Relaxed surfaces of CaN4 (I41/amd)

Miller indices refer to the conventional cell with roughly a = 5.8 Å, c = 8.8 Å. A slab's termination, or an adsorbate's site, needn't be the most stable one. Unless it was free, the lattice is the bulk crystal's, which may come from another functional.

A (001) slab (6 Ca and 24 N atoms), relaxed in PBEsol:
30
Lattice="5.8506 0 0 0 5.8506 0 0 0 26.9068" pbc="T T F"
N 0 0.876 7.571
N 0 2.05 7.571
Ca 0 4.388 7.858
N 2.36 4.388 8.078
N 3.49 4.388 8.078
N 2.348 1.463 9.804
N 3.503 1.463 9.804
Ca 0 1.463 10.007
N 0 3.806 10.236
N 0 4.97 10.236
N 2.925 3.81 12.108
N 2.925 4.966 12.108
Ca 2.925 1.463 12.309
N 0.577 1.463 12.522
N 5.274 1.463 12.522
N 0.577 4.388 14.385
N 5.274 4.388 14.385
Ca 2.925 4.388 14.598
N 2.925 0.885 14.799
N 2.925 2.041 14.799
N 0 0.881 16.671
N 0 2.045 16.671
Ca 0 4.388 16.9
N 2.348 4.388 17.103
N 3.503 4.388 17.103
N 2.36 1.463 18.829
N 3.49 1.463 18.829
Ca 0 1.463 19.049
N 0 3.801 19.336
N 0 4.975 19.336

A (101) slab (6 Ca and 24 N atoms), relaxed in PBEsol:
30
Lattice="5.8506 0 0 -2.9253 5.4494 0 0 0 29.7795" pbc="T T F"
N -1.463 4.999 7.486
N -1.463 4.309 8.391
N 3.806 1.109 9.245
N 4.97 1.109 9.245
Ca 1.463 1.269 9.382
Ca -1.463 3.216 10.531
N 0.88 3.442 10.454
N 2.045 3.442 10.454
N 1.463 0.149 11.363
N -1.463 4.979 12.347
N 4.388 1.836 12.431
N 4.388 1.214 13.402
N 0.885 3.467 14.204
N 2.04 3.467 14.204
Ca -1.463 3.643 14.258
Ca 4.388 0.142 15.521
N 0.885 0.319 15.576
N 2.04 0.319 15.576
N 4.388 2.572 16.378
N 4.388 1.95 17.349
N 1.463 4.256 17.433
N 1.463 3.637 18.417
Ca 4.388 0.57 19.248
N 0.88 0.344 19.326
N 2.045 0.344 19.326
Ca 1.463 2.517 20.398
N -0.881 2.677 20.534
N 3.806 2.677 20.534
N 1.463 4.926 21.389
N 1.463 4.236 22.294

A (100) slab (8 Ca and 32 N atoms), relaxed in PBEsol:
40
Lattice="5.8506 0 0 0 9.1954 0 0 0 24.9507" pbc="T T F"
N 1.463 3.618 7.454
N 4.388 5.578 7.454
N 3.8 1.284 8.057
N 4.976 1.284 8.057
N 0.875 7.911 8.057
N 2.05 7.911 8.057
Ca 1.463 1.106 8.192
Ca 4.388 8.09 8.192
N 1.463 3.693 8.586
N 4.388 5.502 8.586
N 1.463 0.994 10.477
N 4.388 8.202 10.477
N 3.81 3.244 10.827
N 4.966 3.244 10.827
N 0.884 5.952 10.827
N 2.041 5.952 10.827
Ca 1.463 3.461 10.992
Ca 4.388 5.735 10.992
N 1.463 0.996 11.638
N 4.388 8.199 11.638
N 1.463 3.601 13.313
N 4.388 5.594 13.313
Ca 1.463 1.137 13.959
Ca 4.388 8.058 13.959
N 3.81 1.354 14.124
N 4.966 1.354 14.124
N 0.884 7.841 14.124
N 2.041 7.841 14.124
N 1.463 3.604 14.474
N 4.388 5.591 14.474
N 1.463 0.904 16.364
N 4.388 8.291 16.364
Ca 1.463 3.492 16.758
Ca 4.388 5.704 16.758
N 3.8 3.314 16.894
N 4.976 3.314 16.894
N 0.875 5.882 16.894
N 2.05 5.882 16.894
N 1.463 0.98 17.496
N 4.388 8.215 17.496

A (103) slab (8 Ca and 32 N atoms), relaxed in PBEsol:
40
Lattice="5.8506 0 0 -2.9253 9.9073 0 0 0 27.4428" pbc="T T F"
N 4.388 3.027 7.592
N 4.388 2.005 8.109
Ca 4.388 0.097 9.452
N 0.898 0.361 9.65
N 2.027 0.361 9.65
N 0.881 3.585 9.862
N 2.044 3.585 9.862
Ca 4.388 3.648 10.061
N 1.463 7.86 10.26
N 1.463 6.806 10.759
N 4.388 1.724 11.243
N 4.388 0.685 11.787
Ca 1.463 4.826 12.007
N -0.881 5.009 12.084
N 3.807 5.009 12.084
N -2.039 8.352 12.517
N -0.886 8.352 12.517
Ca 1.463 8.453 12.699
N 1.463 2.649 12.944
N 1.463 1.617 13.458
N 1.463 6.461 13.985
N 1.463 5.428 14.499
Ca -1.463 9.532 14.744
N 0.886 9.633 14.925
N 2.039 9.633 14.925
N -0.881 3.068 15.359
N 3.807 3.068 15.359
Ca 1.463 3.251 15.435
N -1.463 7.393 15.656
N -1.463 6.353 16.2
N 1.463 1.271 16.684
N 1.463 0.217 17.183
Ca 4.388 4.429 17.382
N 0.881 4.492 17.581
N 2.044 4.492 17.581
N 0.898 7.716 17.793
N 2.027 7.716 17.793
Ca -1.463 7.98 17.99
N -1.463 6.072 19.334
N -1.463 5.05 19.85

A (301) slab (12 Ca and 48 N atoms), relaxed in PBEsol:
60
Lattice="5.8506 0 0 -2.9253 14.0999 0 0 0 27.2008" pbc="T T F"
N 4.388 5.581 7.512
N 4.388 5.24 8.598
N 0.875 7.709 8.552
N 2.05 7.709 8.552
Ca -1.463 7.853 8.732
N 1.463 12.635 8.948
N -2.05 10.224 9.07
N -0.875 10.224 9.07
Ca 1.463 10.023 9.163
N 1.463 0.45 9.329
N 1.463 12.481 10.071
N 1.463 0.146 10.421
N 3.806 2.539 10.49
N 4.97 2.539 10.49
Ca 1.463 2.762 10.547
N 0.879 5.163 10.789
N 2.046 5.163 10.789
Ca 4.388 4.96 11
N -1.463 7.495 10.988
N 1.463 9.459 11.38
N -1.463 7.251 12.122
N -2.041 11.6 12.178
N -0.884 11.6 12.178
Ca 1.463 11.773 12.382
N 1.463 9.227 12.518
N 3.809 0.148 12.716
N 4.966 0.148 12.716
N 1.463 2.438 12.814
Ca -1.463 14.011 12.826
N 4.388 4.371 13.252
N 1.463 2.197 13.949
N 4.388 4.13 14.387
Ca 4.388 6.657 14.375
N 0.884 6.42 14.484
N 2.041 6.42 14.484
N 1.463 11.44 14.683
Ca 1.463 8.895 14.819
N -0.884 9.067 15.023
N 3.81 9.067 15.023
N -1.463 13.417 15.079
N 1.463 11.209 15.821
Ca 1.463 1.608 16.201
N -1.463 13.172 16.213
N 3.805 1.405 16.412
N 4.971 1.405 16.412
Ca 4.388 3.805 16.654
N 0.88 4.029 16.711
N 2.045 4.029 16.711
N 4.388 6.422 16.779
N 1.463 8.186 17.13
N 4.388 6.118 17.872
Ca 1.463 10.644 18.038
N -2.05 10.444 18.131
N -0.875 10.444 18.131
N 1.463 8.032 18.253
Ca -1.463 12.815 18.469
N 1.463 1.328 18.603
N 0.875 12.958 18.648
N 2.05 12.958 18.648
N 1.463 0.987 19.688

A (102) slab (12 Ca and 48 N atoms), relaxed in PBEsol:
60
Lattice="5.8506 0 0 0 14.8819 0 0 0 28.6948" pbc="T T F"
N 4.388 3.803 7.535
N 4.388 2.901 8.238
N 1.463 9.131 9.397
N 0.88 4.787 9.67
N 2.045 4.787 9.67
Ca 4.388 1.285 9.922
Ca 4.388 4.884 9.851
N 0.898 1.575 10.049
N 2.027 1.575 10.049
N 1.463 8.159 9.992
N 4.388 14.229 11.135
N 4.388 3.215 11.378
Ca 1.463 6.359 11.58
N 3.806 6.602 11.577
N 4.97 6.602 11.577
N 3.807 9.966 11.574
N 4.969 9.966 11.574
Ca 1.463 10.06 11.767
N 4.388 13.288 11.822
N 4.388 2.297 12.109
N 1.463 4.396 12.892
N 1.463 8.296 13.202
N 0.886 0.225 13.289
N 2.04 0.225 13.289
Ca 4.388 0.387 13.43
Ca 4.388 11.591 13.448
N 0.88 11.797 13.457
N 2.045 11.797 13.457
N 1.463 3.477 13.587
N 1.463 7.367 13.9
N 4.388 9.678 14.794
N 4.388 13.568 15.107
N 3.806 5.248 15.237
N 4.97 5.248 15.237
Ca 1.463 5.454 15.247
Ca 1.463 1.777 15.264
N 3.811 1.939 15.406
N 4.965 1.939 15.406
N 4.388 8.749 15.493
N 4.388 12.65 15.802
N 1.463 14.749 16.586
N 1.463 3.757 16.873
Ca 4.388 6.985 16.927
N 0.882 7.079 17.12
N 2.043 7.079 17.12
N 0.881 10.443 17.118
N 2.045 10.443 17.118
Ca 4.388 10.687 17.115
N 1.463 13.831 17.317
N 1.463 2.816 17.56
N 3.823 0.588 18.646
N 4.953 0.588 18.646
N 4.388 8.886 18.702
Ca 1.463 0.878 18.772
Ca 1.463 12.162 18.844
N 3.806 12.259 19.025
N 4.97 12.259 19.025
N 4.388 7.914 19.297
N 1.463 14.144 20.457
N 1.463 13.242 21.16

A (314) slab (16 Ca and 64 N atoms), relaxed in PBEsol:
80
Lattice="6.1849 0 0 -0.6507 17.6539 0 0 0 29.8122" pbc="T T F"
N 4.273 17.154 7.519
N 4.375 0.105 8.315
N 1.855 2.306 8.544
N 1.304 1.329 8.756
N 1.647 12.296 8.981
Ca -0.316 16.955 9.517
N 1.039 12.87 9.751
N 4.632 15.056 10.014
Ca 3.438 1.18 10.215
N 4.087 14.073 10.305
N 5.158 7.382 10.393
N 1.848 16.828 10.674
Ca 3.161 12.051 11.035
N 1.302 15.837 10.985
N 5.606 0.547 11.176
N 4.531 7.939 11.16
N 1.963 10.106 11.436
Ca 0.07 13.986 11.648
N 1.417 9.119 11.727
N 2.262 2.354 11.828
N 5.076 1.128 12.047
N 5.382 11.856 12.15
N 4.843 10.863 12.434
Ca 0.477 7.132 12.48
N 1.715 2.93 12.67
N 2.16 13.12 12.781
N 5.416 5.205 12.88
N 4.855 4.223 13.143
Ca 3.548 9.029 13.085
N 5.05 15.159 13.293
N 2.681 6.913 13.59
N 1.615 13.682 13.639
Ca 3.916 2.165 13.769
N 2.134 5.923 13.874
N 4.508 15.732 14.133
N 5.668 8.214 14.238
N 2.662 0.229 14.288
Ca 0.823 4.094 14.525
N 1.459 16.913 14.576
N 2.371 10.2 14.727
N 5.116 8.781 15.085
N 6.027 2.068 15.237
Ca 0.478 14.887 15.287
N 5.475 1.098 15.524
N 1.818 10.767 15.574
N 2.978 3.249 15.68
N 5.352 13.058 15.938
Ca 3.571 16.816 16.043
N 5.872 5.298 16.173
N 4.805 12.068 16.222
N 2.436 3.822 16.519
Ca 3.938 9.952 16.727
N 2.631 14.758 16.67
N 2.07 13.776 16.932
N 5.326 5.861 17.031
N -0.413 16.05 17.142
Ca 0.825 11.849 17.333
N 2.643 8.118 17.378
N 2.105 7.125 17.662
N 3.061 0.199 17.765
N 5.225 16.627 17.984
N -0.116 9.862 18.085
Ca 1.231 4.995 18.164
N 5.523 8.875 18.376
N 2.531 0.78 18.636
N 2.956 11.042 18.652
N -0.001 3.144 18.827
Ca 4.325 6.93 18.777
N 5.638 2.153 19.138
N 2.329 11.599 19.419
N 3.4 4.907 19.507
Ca 4.699 0.147 19.598
N 2.855 3.924 19.799
N 0.263 6.111 20.061
Ca 1.617 2.026 20.295
N 5.839 6.685 20.831
N -0.003 17.651 21.056
N -0.554 16.675 21.268
N 3.762 1.222 21.497
N 3.213 1.827 22.293

A (213) slab (12 Ca and 48 N atoms), relaxed in PBEsol:
60
Lattice="6.1849 0 0 2.7671 12.7862 0 0 0 29.4932" pbc="T T F"
N 7.736 12.616 7.514
N 4.419 0.521 8.235
N 1.897 2.729 8.213
N 1.345 1.785 8.538
N 5.101 7.987 9.545
Ca 3.143 12.642 9.524
Ca 3.478 1.803 10
N 4.489 8.638 10.249
N 8.088 10.823 10.243
N 7.539 9.885 10.653
N 5.299 12.658 10.704
N 5.636 1.267 11.039
N 4.75 11.712 11.129
N 2.293 3.143 11.471
Ca 6.611 7.97 11.62
N 5.1 1.934 11.843
Ca 3.51 9.955 12.006
N 1.743 3.805 12.245
N 5.427 6.065 12.212
N 4.873 5.113 12.58
N 2.639 7.894 12.753
N 2.103 6.933 13.137
N 5.596 9.222 13.232
Ca 3.929 3.147 13.437
N 8.467 11.286 13.51
Ca 7.017 5.151 13.964
N 5.045 9.87 14.024
N 2.648 1.306 14.19
N 7.919 11.945 14.279
N 2.092 0.379 14.592
N 6.045 3.214 14.901
N 2.985 4.435 15.215
N 5.489 2.287 15.303
N 5.86 6.509 15.47
Ca 3.887 11.229 15.529
N 2.437 5.093 15.984
Ca 4.208 0.446 16.056
N 5.308 7.157 16.261
N 2.616 9.447 16.356
N 2.081 8.486 16.74
N 6.032 11.266 16.913
N 2.976 12.575 17.248
N 5.478 10.315 17.281
Ca 7.394 6.425 17.488
N 3.037 1.659 17.65
Ca 4.293 8.409 17.873
N 5.844 0.45 18.022
N 6.154 4.668 18.364
N 2.501 2.326 18.454
N 5.605 3.722 18.789
N 3.365 6.494 18.84
N 6.416 7.741 19.244
N 2.816 5.557 19.25
Ca 4.659 1.79 19.493
N 5.803 8.392 19.948
Ca 1.576 3.737 19.969
N 0.607 1.808 20.955
N 6.24 0.864 21.28
N 3.718 3.072 21.259
N 3.168 3.764 21.979

A (111) slab (12 Ca and 48 N atoms), relaxed in PBEsol:
60
Lattice="8.2739 0 0 -4.137 10.0832 0 0 0 28.1872" pbc="T T F"
N -1.172 6.295 7.472
N -1.837 5.722 8.217
N 4.754 2.65 8.589
N 3.415 0.295 9.06
N 5.657 2.345 9.22
Ca -1.328 7.98 9.243
N 4.061 9.508 9.66
N -0.023 10.013 9.9
Ca 5.165 4.801 9.99
N 3.121 9.298 10.275
N 0.384 6.96 10.465
N -2.924 7.186 10.532
Ca 7.332 1.808 10.779
N 1.216 6.552 11.17
N -1.347 4.184 11.285
N 4.507 6.8 11.26
N 3.483 3.898 11.362
Ca 1.19 9.033 11.681
N 2.654 3.524 12.075
N -0.528 3.858 12.06
N 0.656 0.982 12.221
N 5.675 1.356 12.322
Ca 2.949 6.012 12.722
N 1.482 0.651 12.96
N -0.601 8.27 13.008
N 4.843 1.018 13.061
N 2.747 8.497 13.352
Ca 0.939 3.059 13.659
N -1.399 7.915 13.763
N 4.701 5.217 14.106
N 3.573 8.16 14.081
N 1.399 5.462 14.424
Ca 3.198 0.235 14.529
N 5.527 4.88 14.835
N -0.706 2.276 15.127
N 2.655 2.643 15.227
N 0.601 5.107 15.179
Ca -2.949 7.365 15.465
N 6.736 1.938 15.865
N 3.481 2.312 15.967
N 0.528 9.519 16.127
N -2.654 9.853 16.113
Ca -1.19 4.344 16.507
N -3.483 9.479 16.826
N 3.767 6.577 16.927
N 1.347 9.193 16.902
N -1.216 6.825 17.017
Ca 5.079 1.486 17.408
N 2.924 6.191 17.656
N -0.384 6.417 17.722
N 5.153 4.079 17.912
Ca 3.109 8.576 18.197
N 0.023 3.364 18.287
N 4.213 3.869 18.527
Ca 1.328 5.397 18.944
N 6.754 0.949 18.967
N 0.722 2.999 19.127
N 7.657 0.644 19.599
N 1.837 7.655 19.97
N 1.172 7.082 20.715

A (323) slab (16 Ca and 64 N atoms), relaxed in PBEsol:
80
Lattice="10.3301 0 0 -2.4359 10.6231 0 0 0 29.3183" pbc="T T F"
N 1.752 6.17 7.529
N 1.878 6.961 8.357
N 10.078 0.344 8.918
N 1.589 10.449 8.944
Ca 2.486 4.753 9.38
N 0.584 10.175 9.411
N 3.648 2.561 9.48
N 0.04 1.113 9.704
N 2.76 2.394 10.191
N 0.382 4.48 10.28
Ca 2.129 8.286 10.287
N 6.068 5.183 10.54
Ca -1.344 9.526 10.596
N -0.654 4.267 10.782
N 3.237 6.184 10.904
N 0.13 7.662 11.183
N 6.477 5.934 11.293
Ca 0.836 2.396 11.585
N 6.931 9.277 11.638
N 3.544 6.936 11.759
N -0.869 7.427 11.753
N 2.637 9.903 11.906
Ca 7.738 3.702 11.965
N 5.947 9.071 12.218
N 1.826 0.192 12.331
N 5.401 0.033 12.717
N 9.198 1.809 12.651
N 5.674 3.347 13.015
Ca 7.533 7.239 13.037
N 2.163 0.916 13.176
N 8.208 1.599 13.23
N 1.534 3.98 13.177
Ca 4.052 8.417 13.441
N 4.689 3.119 13.581
N 8.433 4.971 13.753
N 1.854 4.706 14.015
N 5.642 6.586 14.296
Ca 6.266 1.341 14.497
N 1.972 8.064 14.478
N 8.769 5.667 14.617
N 8.188 8.741 14.701
Ca 2.797 2.444 14.821
N 4.655 6.344 14.84
N 0.985 7.822 15.023
N 4.773 9.702 15.304
N -1.806 9.437 15.565
N 4.374 0.666 15.737
Ca 2.575 5.991 15.877
N 0.855 2.186 16.089
N 6.9 2.869 16.142
N 5.093 10.428 16.142
N 3.389 0.438 16.303
Ca -0.906 7.169 16.282
N 3.662 3.752 16.601
N -0.136 1.976 16.668
N 7.236 3.593 16.987
N 0.68 5.337 17.1
Ca 1.325 0.083 17.353
N 3.99 4.505 17.413
N 7.496 6.981 17.565
N 3.083 7.472 17.559
Ca 8.227 1.389 17.733
N -0.304 5.131 17.681
N 0.15 8.474 18.025
N 6.497 6.746 18.136
N 3.39 8.224 18.415
N 7.281 10.141 18.536
Ca 7.971 4.882 18.722
N 0.559 9.225 18.778
Ca 4.498 6.122 19.031
N 6.245 9.928 19.038
N 6.302 1.391 19.127
N 9.023 2.672 19.614
N 5.415 1.224 19.839
N 6.043 4.233 19.907
Ca 4.141 9.655 19.938
N 9.315 3.441 20.401
N 5.038 3.959 20.374
N 4.749 7.447 20.961
N 4.875 8.238 21.789

A (112) slab (8 Ca and 32 N atoms), relaxed in PBEsol:
40
Lattice="6.1849 0 0 0 8.2739 0 0 0 28.1909" pbc="T T F"
N 4.999 0.571 7.569
N 1.906 3.566 7.569
N 4.446 1.412 8.107
N 1.353 2.725 8.107
Ca 0.4 1.074 9.521
Ca 3.492 3.063 9.521
N 2.565 1.332 10.648
N 5.657 2.805 10.648
N 2.268 4.694 10.625
N 5.361 7.717 10.625
N 1.712 5.519 11.217
N 4.805 6.892 11.217
N 2.022 0.497 11.27
N 5.114 3.64 11.27
Ca 3.894 5.162 12.531
Ca 0.801 7.249 12.531
N 5.773 0.655 13.651
N 2.681 3.482 13.651
N 6.003 5.611 13.939
N 2.911 6.8 13.939
N 5.226 1.474 14.252
N 2.134 2.663 14.252
N 5.456 4.791 14.54
N 2.364 7.619 14.54
Ca 1.151 1.025 15.66
Ca 4.243 3.112 15.66
N 3.023 4.634 16.92
N 6.115 7.777 16.92
N 3.332 1.382 16.974
N 0.24 2.755 16.974
N 2.48 5.469 17.543
N 5.572 6.942 17.543
N 2.776 0.557 17.566
N 5.869 3.58 17.566
Ca 4.645 5.211 18.67
Ca 1.552 7.2 18.67
N 0.599 5.549 20.084
N 3.691 6.862 20.084
N 0.046 4.708 20.622
N 3.138 7.703 20.622

A (310) slab (12 Ca and 48 N atoms), relaxed in PBEsol:
60
Lattice="9.1954 0 0 -4.5977 9.2505 0 0 0 26.2912" pbc="T T F"
N 3.131 4.751 7.424
N -1.478 4.632 8.044
Ca 0.935 4.124 8.343
N -1.505 3.528 8.372
N 5.504 0.92 8.494
N 3.357 4.837 8.548
N 1.136 1.9 8.702
N 1.191 0.754 9.006
Ca 8.021 1.317 9.096
N -0.847 7.3 9.386
N 5.435 1.369 9.533
N 3.319 8.377 9.738
Ca -3.466 7.833 9.841
N 3.32 7.283 10.153
N -0.864 7.746 10.43
N 0.95 4.798 10.475
N 5.898 5.574 10.481
N 5.88 4.482 10.875
Ca 3.418 5.104 10.919
N -1.02 2.126 11.233
N 3.221 2.782 11.376
N 0.968 5.183 11.575
N 3.236 1.671 11.693
Ca 5.711 2.314 11.76
N -3.611 8.597 12.036
N -1.005 2.5 12.331
N 5.955 0.06 12.411
Ca -1.136 8.748 12.598
N 1.356 8.225 12.805
N -3.614 8.985 13.127
N 3.614 5.816 13.164
N -1.356 6.576 13.486
Ca 1.136 6.053 13.694
N -1.357 5.49 13.88
N 5.602 3.051 13.96
N 3.611 6.204 14.256
Ca -1.113 3.236 14.532
N 1.362 3.879 14.598
N 3.63 0.368 14.716
N 1.376 2.768 14.915
N 5.617 3.424 15.059
Ca 1.179 0.446 15.372
N 7.914 1.068 15.417
N 3.648 0.753 15.816
N 3.297 9.227 15.811
N 0.864 7.055 15.861
N -3.32 7.517 16.138
Ca 3.466 6.968 16.45
N 5.876 6.424 16.553
N -0.838 4.181 16.758
N 0.847 7.501 16.906
Ca 5.772 4.234 17.195
N 3.406 4.796 17.285
N 3.462 3.65 17.589
N 1.241 0.714 17.743
N -0.907 4.63 17.797
Ca 3.662 1.426 17.948
N 6.103 2.022 17.919
N 6.076 0.918 18.248
N 1.467 0.8 18.868
